Relaxed structures from a DFT study of tricarbonyl(1,3-cyclohexadiene)ruthenium adsorbed on α-cristobalite SiO2(101) with 4.9 single silanols per nm²

They can include metastable forms and reference structures, such as a clean host or a free molecule. Learned potentials proposed many of the starting structures, and made any amorphous part.

A slab (C9H24O67RuSi32), relaxed in r2SCAN+rVV10 with the first 40 atoms held:
133
Lattice="12.8567 0 0 -2.0524 12.6918 0 0 0 29" pbc="T T F"
H 7.08 2.814 5
H 3.353 5.987 5
H -0.375 9.16 5
H 8.755 12.333 5
H 1.73 0.184 5.474
H 10.859 3.357 5.474
H 7.132 6.53 5.474
H 3.405 9.703 5.474
O 5.86 1.102 6.332
O 2.133 4.275 6.332
O 11.262 7.448 6.332
O 7.535 10.621 6.332
Si 6.589 2.542 6.355
Si 2.862 5.715 6.355
Si -0.866 8.888 6.355
Si 8.264 12.061 6.355
Si 2.254 0.294 6.843
O 9.267 0.518 6.773
Si 11.383 3.467 6.843
O 5.539 3.691 6.773
Si 7.656 6.64 6.843
O 1.812 6.864 6.773
Si 3.929 9.813 6.843
O 10.941 10.037 6.773
O 0 2.816 6.898
O 9.129 5.989 6.898
O 5.402 9.162 6.898
O 1.675 12.335 6.898
Si 5.232 0.017 7.345
O 2.383 1.84 7.29
Si 1.505 3.19 7.345
O 11.512 5.013 7.29
Si 10.634 6.363 7.345
O 7.785 8.186 7.29
Si 6.907 9.536 7.345
O 4.058 11.358 7.29
O 7.806 2.577 7.414
O 4.078 5.75 7.414
O 0.351 8.923 7.414
O 9.48 12.096 7.414
Si 5.372 4.89 7.85
Si 10.782 11.241 7.847
Si 9.105 1.719 7.856
O 10.408 2.674 7.863
O 6.68 5.841 7.866
Si 1.652 8.065 7.85
O 2.953 9.021 7.864
O -0.773 12.195 7.863
O 5.267 0.666 8.819
O 1.543 3.838 8.818
O 10.628 6.969 8.847
O 6.934 10.164 8.831
O 5.122 4.309 9.334
O 1.463 7.494 9.348
O 10.609 10.673 9.349
O 8.924 1.145 9.357
O 0.084 2.163 10.209
O 1.807 11.652 10.219
Si 4.612 0.394 10.261
Si 0.874 3.576 10.254
Si 10.012 6.742 10.325
O 5.527 8.465 10.257
Si 6.288 9.894 10.281
O 9.227 5.331 10.36
O 3.567 1.572 10.611
O -0.148 4.775 10.594
O 5.255 11.088 10.627
O 9.022 7.966 10.691
Si 9.405 1.337 10.894
Si 5.657 4.467 10.852
Si 1.972 7.681 10.874
Si -1.744 10.9 10.868
O 7.123 3.814 10.964
O 10.886 0.734 11.12
O 3.442 7.059 11.083
O -0.276 10.28 11.115
O 9.509 2.894 11.304
O 5.806 6.023 11.263
O 2.089 9.241 11.279
O -1.626 12.462 11.256
O 5.777 0.418 11.382
Si 12.426 1.135 11.357
O 2.033 3.58 11.381
Si 8.618 4.242 11.403
O 11.209 6.764 11.42
Si 4.988 7.409 11.371
O 7.45 9.924 11.404
Si 1.277 10.631 11.366
Si 3.343 2.707 11.748
O 8.372 0.517 11.834
O 4.627 3.685 11.829
Si -0.329 5.885 11.76
O 0.932 6.895 11.827
Si 8.799 9.126 11.802
O 10.067 10.134 11.833
Si 5.034 12.234 11.751
O -0.215 1.837 12.815
O 5.175 8.073 12.847
O 1.508 11.329 12.825
O 8.541 4.83 12.9
H 0.694 1.828 13.149
H -1.007 8.557 13.105
H 2.423 11.308 13.143
O 2.974 1.994 13.165
H -0.467 4.216 13.25
O -0.54 5.176 13.2
O 4.651 11.543 13.178
H 3.349 1.122 13.331
H 6.015 7.905 13.29
O 8.528 8.525 13.28
H 9.311 5.006 13.447
H 5.101 10.725 13.412
H 9.26 8.447 13.91
C -0.615 8.94 14.039
H 11.007 10.744 14.089
H 0.532 7.204 14.557
C -1.079 10.165 14.584
H 2.212 9.143 14.849
C 0.296 8.215 14.869
O 10.056 5.781 15.236
C 10.476 6.823 15.48
C 1.408 8.959 15.573
H 1.461 11.128 15.758
Ru 11.209 8.522 15.928
C -0.567 10.487 15.876
C 0.903 10.28 16.171
H 1.837 8.322 16.348
H -1.032 11.326 16.384
C 9.521 9.251 16.471
O 8.53 9.717 16.807
H 1.063 10.303 17.25
C -0.938 8.067 17.647
O -0.451 7.824 18.653

A slab (C9H24O67RuSi32), relaxed in r2SCAN+rVV10 with the first 40 atoms held:
133
Lattice="12.8567 0 0 -2.0524 12.6918 0 0 0 29" pbc="T T F"
H 7.08 2.814 5
H 3.353 5.987 5
H -0.375 9.16 5
H 8.755 12.333 5
H 1.73 0.184 5.474
H 10.859 3.357 5.474
H 7.132 6.53 5.474
H 3.405 9.703 5.474
O 5.86 1.102 6.332
O 2.133 4.275 6.332
O 11.262 7.448 6.332
O 7.535 10.621 6.332
Si 6.589 2.542 6.355
Si 2.862 5.715 6.355
Si -0.866 8.888 6.355
Si 8.264 12.061 6.355
Si 2.254 0.294 6.843
O 9.267 0.518 6.773
Si 11.383 3.467 6.843
O 5.539 3.691 6.773
Si 7.656 6.64 6.843
O 1.812 6.864 6.773
Si 3.929 9.813 6.843
O 10.941 10.037 6.773
O 0 2.816 6.898
O 9.129 5.989 6.898
O 5.402 9.162 6.898
O 1.675 12.335 6.898
Si 5.232 0.017 7.345
O 2.383 1.84 7.29
Si 1.505 3.19 7.345
O 11.512 5.013 7.29
Si 10.634 6.363 7.345
O 7.785 8.186 7.29
Si 6.907 9.536 7.345
O 4.058 11.358 7.29
O 7.806 2.577 7.414
O 4.078 5.75 7.414
O 0.351 8.923 7.414
O 9.48 12.096 7.414
Si 10.782 11.239 7.848
Si 9.105 1.717 7.853
O 10.406 2.674 7.864
Si 5.378 4.893 7.856
O 6.681 5.848 7.864
Si 1.647 8.066 7.851
O 2.955 9.015 7.865
O -0.774 12.196 7.862
O 5.284 0.661 8.818
O 1.525 3.827 8.827
O 10.63 7.002 8.827
O 6.93 10.145 8.84
O 8.911 1.13 9.346
O 1.41 7.511 9.348
O 10.604 10.661 9.341
O 5.192 4.342 9.367
Si 4.598 0.381 10.242
O 0.02 2.188 10.224
O 1.794 11.639 10.193
Si 0.843 3.581 10.264
O 9.184 5.354 10.268
Si 9.976 6.772 10.282
O 5.478 8.487 10.278
Si 6.282 9.897 10.295
O 3.545 1.564 10.551
O -0.142 4.806 10.614
O 8.97 7.98 10.644
O 5.263 11.113 10.619
Si 9.383 1.343 10.881
Si 5.641 4.504 10.916
Si 1.918 7.69 10.875
Si 11.086 10.899 10.868
O 3.383 7.042 11.028
O 10.852 0.728 11.134
O -0.3 10.283 11.117
O 9.495 2.912 11.24
O 7.12 3.911 11.166
O -1.643 12.471 11.216
O 2.065 9.247 11.291
O 5.744 0.412 11.386
Si 12.395 1.13 11.361
O 2.002 3.542 11.394
Si 8.672 4.293 11.385
O 5.724 6.055 11.375
O 11.153 6.779 11.387
Si 4.902 7.448 11.382
O 7.429 9.913 11.431
Si 1.25 10.638 11.354
Si 3.318 2.664 11.719
O 8.327 0.57 11.836
O 4.593 3.657 11.817
Si -0.388 5.925 11.761
O 0.886 6.917 11.849
Si 8.794 9.112 11.802
O 10.028 10.154 11.821
Si 5.019 12.245 11.751
O -0.242 1.793 12.832
O 5.038 8.196 12.822
O 1.472 11.387 12.793
O 8.88 4.925 12.869
H 3.212 0.918 13.109
O 3.022 1.868 13.113
H 0.66 1.754 13.177
H 9.793 5.069 13.156
O -0.757 5.222 13.18
H 2.37 11.333 13.152
O 4.665 11.536 13.175
O 8.733 8.483 13.283
H 5.05 10.666 13.334
H -0.287 4.42 13.427
H 5.449 7.71 13.545
H 8.213 7.696 13.466
H 5.628 1.884 13.58
H 7.868 3.007 13.984
O 2.954 4.653 14.353
C 6.008 2.029 14.582
O 6.75 6.637 14.647
C 7.259 2.65 14.804
C 3.976 4.382 14.797
C 6.378 5.601 15.007
H 4.216 1.45 15.612
Ru 5.664 3.951 15.591
C 5.244 1.766 15.765
C 7.567 2.93 16.171
H 8.434 3.557 16.351
H 6.084 0.114 16.823
C 5.938 1.189 16.979
H 8.103 1.151 17.22
C 7.287 1.883 17.228
C 5.233 4.371 17.405
H 5.287 1.288 17.85
H 7.305 2.35 18.214
O 5.015 4.572 18.511

A slab (C9H24O67RuSi32), relaxed in r2SCAN+rVV10 with the first 40 atoms held:
133
Lattice="12.8567 0 0 -2.0524 12.6918 0 0 0 29" pbc="T T F"
H 7.08 2.814 5
H 3.353 5.987 5
H -0.375 9.16 5
H 8.755 12.333 5
H 1.73 0.184 5.474
H 10.859 3.357 5.474
H 7.132 6.53 5.474
H 3.405 9.703 5.474
O 5.86 1.102 6.332
O 2.133 4.275 6.332
O 11.262 7.448 6.332
O 7.535 10.621 6.332
Si 6.589 2.542 6.355
Si 2.862 5.715 6.355
Si -0.866 8.888 6.355
Si 8.264 12.061 6.355
Si 2.254 0.294 6.843
O 9.267 0.518 6.773
Si 11.383 3.467 6.843
O 5.539 3.691 6.773
Si 7.656 6.64 6.843
O 1.812 6.864 6.773
Si 3.929 9.813 6.843
O 10.941 10.037 6.773
O 0 2.816 6.898
O 9.129 5.989 6.898
O 5.402 9.162 6.898
O 1.675 12.335 6.898
Si 5.232 0.017 7.345
O 2.383 1.84 7.29
Si 1.505 3.19 7.345
O 11.512 5.013 7.29
Si 10.634 6.363 7.345
O 7.785 8.186 7.29
Si 6.907 9.536 7.345
O 4.058 11.358 7.29
O 7.806 2.577 7.414
O 4.078 5.75 7.414
O 0.351 8.923 7.414
O 9.48 12.096 7.414
Si 9.107 1.719 7.85
O 10.407 2.677 7.864
Si 5.379 4.893 7.856
O 6.68 5.849 7.862
Si 1.65 8.065 7.853
O 2.953 9.019 7.863
Si 10.778 11.237 7.852
O -0.775 12.191 7.864
O 5.231 0.639 8.839
O 1.516 3.838 8.819
O 10.657 7.019 8.817
O 6.938 10.179 8.821
O 8.926 1.141 9.348
O 10.564 10.662 9.346
O 5.212 4.328 9.363
O 1.452 7.491 9.351
O 0.064 2.176 10.247
O 9.185 5.364 10.216
Si 9.97 6.782 10.25
O 5.433 8.544 10.222
Si 4.572 0.422 10.296
Si 0.84 3.598 10.257
Si 6.244 9.947 10.252
O 1.717 11.707 10.301
O 3.581 1.651 10.64
O -0.185 4.804 10.582
O 8.951 7.987 10.582
O 5.24 11.173 10.561
Si 9.39 1.37 10.881
Si 5.666 4.564 10.904
Si 1.916 7.708 10.889
Si 11.04 10.868 10.882
O 3.389 7.102 11.136
O -0.354 10.235 11.106
O 10.857 0.768 11.165
O 9.502 2.941 11.238
O 7.137 3.966 11.192
O 5.776 6.136 11.252
O 2.029 9.272 11.264
O -1.686 12.435 11.251
O 5.738 0.42 11.423
Si 12.412 1.13 11.386
O 2.004 3.64 11.375
Si 8.693 4.332 11.371
O 11.126 6.796 11.383
Si 4.93 7.503 11.367
O 7.39 9.956 11.394
Si 1.177 10.639 11.403
Si -0.411 5.927 11.729
Si 8.714 9.095 11.743
Si 5.026 12.263 11.741
O 8.327 0.6 11.827
Si 3.327 2.795 11.764
O 4.605 3.783 11.841
O 0.864 6.913 11.831
O 9.979 10.099 11.834
O -0.202 1.806 12.849
O 9.002 5.012 12.823
O 5.148 8.216 12.82
O 1.294 11.266 12.892
H 9.94 5.033 13.073
O -0.791 5.199 13.141
H 0.707 1.767 13.181
O 2.927 2.15 13.198
H 6.025 8.104 13.211
O 8.375 8.356 13.153
H 4.978 10.551 13.183
O 4.808 11.501 13.161
H -0.375 4.351 13.335
H 8.739 7.476 13.298
H 2.165 11.421 13.271
H 3.522 1.53 13.635
H 9.528 2.593 13.79
O 6.292 4.906 14.203
H 8.735 0.241 14.325
O 4.928 0.693 14.705
C 6.67 3.937 14.684
C 9.335 2.283 14.808
C 5.837 1.324 15.037
C 8.902 0.97 15.107
Ru 7.295 2.387 15.626
H 9.518 4.232 15.692
C 9.352 3.184 15.924
C 8.548 0.744 16.473
H 6.001 12.494 16.691
C 9.913 2.71 17.248
H 11.008 2.745 17.202
C 6.643 2.884 17.347
C 9.433 1.288 17.573
H 10.288 0.613 17.701
H 9.618 3.406 18.035
O 6.314 3.151 18.411
H 8.888 1.271 18.519

A slab (C9H24O67RuSi32), relaxed in r2SCAN+rVV10 with the first 40 atoms held:
133
Lattice="12.8567 0 0 -2.0524 12.6918 0 0 0 29" pbc="T T F"
H 7.08 2.814 5
H 3.353 5.987 5
H -0.375 9.16 5
H 8.755 12.333 5
H 1.73 0.184 5.474
H 10.859 3.357 5.474
H 7.132 6.53 5.474
H 3.405 9.703 5.474
O 5.86 1.102 6.332
O 2.133 4.275 6.332
O 11.262 7.448 6.332
O 7.535 10.621 6.332
Si 6.589 2.542 6.355
Si 2.862 5.715 6.355
Si -0.866 8.888 6.355
Si 8.264 12.061 6.355
Si 2.254 0.294 6.843
O 9.267 0.518 6.773
Si 11.383 3.467 6.843
O 5.539 3.691 6.773
Si 7.656 6.64 6.843
O 1.812 6.864 6.773
Si 3.929 9.813 6.843
O 10.941 10.037 6.773
O 0 2.816 6.898
O 9.129 5.989 6.898
O 5.402 9.162 6.898
O 1.675 12.335 6.898
Si 5.232 0.017 7.345
O 2.383 1.84 7.29
Si 1.505 3.19 7.345
O 11.512 5.013 7.29
Si 10.634 6.363 7.345
O 7.785 8.186 7.29
Si 6.907 9.536 7.345
O 4.058 11.358 7.29
O 7.806 2.577 7.414
O 4.078 5.75 7.414
O 0.351 8.923 7.414
O 9.48 12.096 7.414
Si 9.107 1.72 7.85
Si 5.38 4.893 7.848
O 10.407 2.676 7.864
O 6.679 5.851 7.863
Si 1.651 8.063 7.852
O 2.951 9.021 7.863
Si 10.78 11.237 7.854
O -0.775 12.194 7.863
O 5.225 0.657 8.828
O 1.516 3.826 8.829
O 10.649 7.021 8.816
O 6.923 10.176 8.825
O 8.92 1.149 9.348
O 5.215 4.299 9.341
O 1.469 7.466 9.341
O 10.593 10.661 9.352
O 9.183 5.379 10.235
Si 4.55 0.444 10.276
O 0.048 2.192 10.268
Si 0.84 3.604 10.274
Si 9.973 6.796 10.257
O 5.43 8.567 10.266
Si 6.241 9.966 10.267
O 1.701 11.729 10.281
O 3.566 1.677 10.622
O -0.17 4.822 10.6
O 8.957 8.007 10.586
O 5.248 11.201 10.578
Si 9.396 1.379 10.879
Si 5.683 4.556 10.87
Si 1.938 7.701 10.875
Si 11.062 10.879 10.889
O 10.854 0.75 11.146
O 3.405 7.086 11.147
O 9.528 2.949 11.233
O 7.145 3.94 11.174
O 5.807 6.129 11.191
O 2.058 9.275 11.198
O -0.332 10.258 11.15
O -1.673 12.448 11.246
O 5.724 0.462 11.393
Si 12.401 1.129 11.392
O 1.996 3.629 11.406
Si 8.7 4.326 11.373
O 11.137 6.819 11.378
Si 4.948 7.484 11.38
O 7.397 9.981 11.4
Si 1.216 10.639 11.39
Si -0.403 5.952 11.742
Si 8.723 9.121 11.744
Si 5.008 12.311 11.73
O 8.319 0.629 11.826
Si 3.342 2.81 11.763
O 4.614 3.808 11.825
O 0.876 6.938 11.83
O 9.995 10.113 11.836
O 8.948 5.001 12.836
O -0.243 1.782 12.867
O 5.181 8.091 12.868
O 1.448 11.24 12.879
H 0.641 1.7 13.245
O 3.028 2.154 13.216
H 9.852 4.948 13.183
O -0.786 5.262 13.163
H 6.098 8.121 13.172
O 8.37 8.39 13.156
H 2.357 11.22 13.205
O 4.653 11.617 13.158
H 6.314 1.95 13.31
H -0.363 4.441 13.429
H 8.822 7.565 13.36
H 3.715 1.638 13.649
H 5.3 11.024 13.552
H 7.019 4.26 14.063
C 6.206 2.253 14.344
O 7.204 12.247 14.626
C 6.587 3.552 14.759
C 8.749 0.516 14.998
H 5.683 0.326 15.141
O 10.456 3.719 15.348
C 5.815 1.37 15.409
C 9.504 3.094 15.495
Ru 7.906 2.071 15.716
H 3.875 1.912 16.157
C 6.535 3.783 16.167
C 4.913 1.89 16.511
H 6.985 4.705 16.52
H 4.524 4.006 16.846
C 5.347 3.292 16.965
H 4.933 1.19 17.348
C 8.054 1.597 17.559
H 5.6 3.292 18.027
O 8.075 1.346 18.676
